Relaxed surfaces of CaPb2S3 (C2/m)

Miller indices refer to the conventional cell with roughly a = 7.2 Å, b = 12.4 Å, c = 7.2 Å, beta = 109.4°. A slab's termination, or an adsorbate's site, needn't be the most stable one. Unless it was free, the lattice is the bulk crystal's, which may come from another functional.

A (10-1) slab (8 Ca, 16 Pb and 24 S atoms), relaxed in r2SCAN+rVV10:
48
Lattice="8.3146 0 0 0 12.4101 0 0 0 23.9521" pbc="T T F"
S 6.285 4.045 7.597
Pb 0.025 6.205 7.578
Pb 4.048 6.205 7.553
S 6.285 8.365 7.597
S 1.93 0 7.693
S 6.399 0 7.714
Ca 0.004 2.074 7.73
Pb 4.143 2.092 7.698
S 2.046 4.046 7.67
S 2.046 8.364 7.67
Ca 0.004 10.336 7.73
Pb 4.143 10.319 7.698
S 0.138 6.205 10.301
S 4.008 6.205 10.265
Pb 2.016 0 10.447
Pb 6.252 4.165 10.392
Pb 6.252 8.246 10.392
Pb 6.319 0 10.455
S 0.031 2.148 10.46
S 4.113 2.132 10.506
Ca 2.075 4.142 10.463
Ca 2.075 8.268 10.463
S 0.031 10.263 10.46
S 4.113 10.278 10.506
S 2.084 4.073 13.446
S 2.084 8.338 13.446
Ca 4.122 2.063 13.489
S 6.166 4.057 13.492
Pb 4.181 6.205 13.505
Pb 8.192 6.205 13.497
S 6.166 8.353 13.492
Ca 4.122 10.347 13.489
Pb 8.259 2.04 13.56
Pb 8.259 10.37 13.56
S 2.189 0 13.687
S 6.058 0 13.651
Ca 6.193 4.131 16.222
S 8.113 6.205 16.238
Ca 6.193 8.28 16.222
S 4.151 2.159 16.282
Pb 2.053 4.114 16.254
S 4.267 6.205 16.259
Pb 2.053 8.297 16.254
S 4.151 10.251 16.282
Pb 2.149 0 16.399
Pb 6.172 0 16.374
S 8.227 2.16 16.355
S 8.227 10.25 16.355

A (131) slab (8 Ca, 16 Pb and 24 S atoms), relaxed in r2SCAN+rVV10:
48
Lattice="9.2816 0 0 -3.7395 11.1155 0 0 0 23.9974" pbc="T T F"
S 0.556 3.171 7.639
Pb -0.553 6.046 7.584
S 2.298 6.834 7.61
Pb 5.079 7.802 7.593
S 4.064 1.425 7.695
Pb 6.978 2.338 7.71
Ca 3.229 4.156 7.731
S 5.899 5.051 7.71
S -1.407 8.896 7.706
Pb 1.282 9.712 7.723
S 4.255 10.726 7.731
Ca 1.39 0.454 7.763
S -0.603 6.065 10.312
S 5.158 7.822 10.324
Pb 0.484 3.248 10.447
Pb 2.289 6.906 10.412
S 1.388 0.384 10.496
Pb 4.122 1.417 10.469
S 6.939 2.408 10.522
S 3.317 4.197 10.458
Ca 6 5.106 10.491
Ca -1.442 8.789 10.499
S 1.252 9.68 10.517
Pb 4.205 10.626 10.451
Ca 6.909 2.321 13.507
S 0.311 3.229 13.539
Pb 3.144 4.179 13.55
S 5.97 5.018 13.475
Pb -0.494 6.01 13.529
S 2.239 7.043 13.502
Pb 4.965 7.916 13.547
S -1.364 8.862 13.481
Ca 1.33 9.754 13.499
Pb 1.338 0.52 13.585
S 4.231 1.362 13.686
S 4.012 10.72 13.673
Ca 2.238 6.972 16.235
S 7.01 2.376 16.288
Ca 0.399 3.271 16.267
Pb 5.932 5.089 16.287
S -0.437 6.002 16.303
S 4.915 7.816 16.267
Pb -1.393 8.83 16.275
S 1.296 9.646 16.292
S 1.33 0.592 16.387
Pb 4.181 1.381 16.413
S 3.072 4.256 16.358
Pb 4.091 10.74 16.404

A (001) slab (8 Ca, 16 Pb and 24 S atoms), relaxed in r2SCAN+rVV10:
48
Lattice="7.167 0 0 0.0119 12.4205 0 0 0 28.614" pbc="T T F"
Pb 0.554 1.004 7.821
Pb 4.263 11.31 7.844
Pb 0.54 5.287 7.876
S 5.405 0.982 9.232
S 1.608 2.992 9.196
S 1.949 11.547 9.236
S 5.535 5.172 9.311
S 1.686 7.213 9.303
S 5.234 9.412 9.34
Pb 3.058 5.318 10.796
Ca 6.531 7.254 10.844
Ca 2.984 1.116 10.93
Ca 6.535 3.144 10.918
Ca 2.909 9.286 10.853
Pb 6.485 11.277 11.015
S 4.15 7.291 12.425
S 0.647 1.186 12.53
S 0.553 5.179 12.549
S 4.093 11.408 12.502
S 4.241 3.003 12.572
S 0.627 9.197 12.57
Pb 1.8 3.132 14.224
Pb 5.391 1.037 14.277
Pb 5.388 5.195 14.311
Pb 1.781 7.208 14.303
Pb 1.777 11.366 14.337
Pb 5.368 9.271 14.39
S 6.542 3.205 16.044
S 2.928 9.4 16.042
S 3.075 0.995 16.112
S 6.616 7.223 16.065
S 6.522 11.217 16.084
S 3.019 5.112 16.189
Pb 0.683 1.125 17.599
Ca 0.634 9.258 17.696
Ca 4.185 11.287 17.684
Ca 4.26 3.117 17.761
Ca 0.638 5.149 17.77
Pb 4.111 7.085 17.818
S 1.934 2.991 19.274
S 5.483 5.19 19.311
S 1.634 7.231 19.303
S 5.22 0.856 19.378
S 5.561 9.411 19.418
S 1.763 11.421 19.382
Pb 6.628 7.116 20.738
Pb 2.906 1.093 20.77
Pb 6.615 11.398 20.793

A (11-1) slab (4 Ca, 8 Pb and 12 S atoms), relaxed in r2SCAN+rVV10 with the first 10 atoms held:
24
Lattice="7.167 0 0 -2.3964 7.9618 0 0 0 25.6235" pbc="T T F"
Ca 5.369 3.773 11.045
Pb 4.162 7.751 11.041
S 0.552 2.343 11.838
S -0.684 6.246 11.961
Pb 2.981 0.87 12.812
Pb 1.783 4.851 12.812
S 4.249 3.456 13.662
S 3.014 7.359 13.786
Pb 6.57 1.95 14.583
Ca 5.364 5.929 14.579
Pb 5.744 1.728 7.698
S 0.689 0.339 8.515
S -0.477 4.061 8.564
Ca 1.773 2.719 9.436
Pb 0.45 6.546 9.379
S 4.244 1.405 9.936
S 2.928 5.132 10.335
S 1.902 0.37 15.268
S 0.391 4.679 15.755
Pb 2.988 3.015 16.185
Ca 1.854 7.096 16.248
S 4.044 5.494 17.032
S 5.24 1.656 17.119
Pb -1.066 4.097 17.956
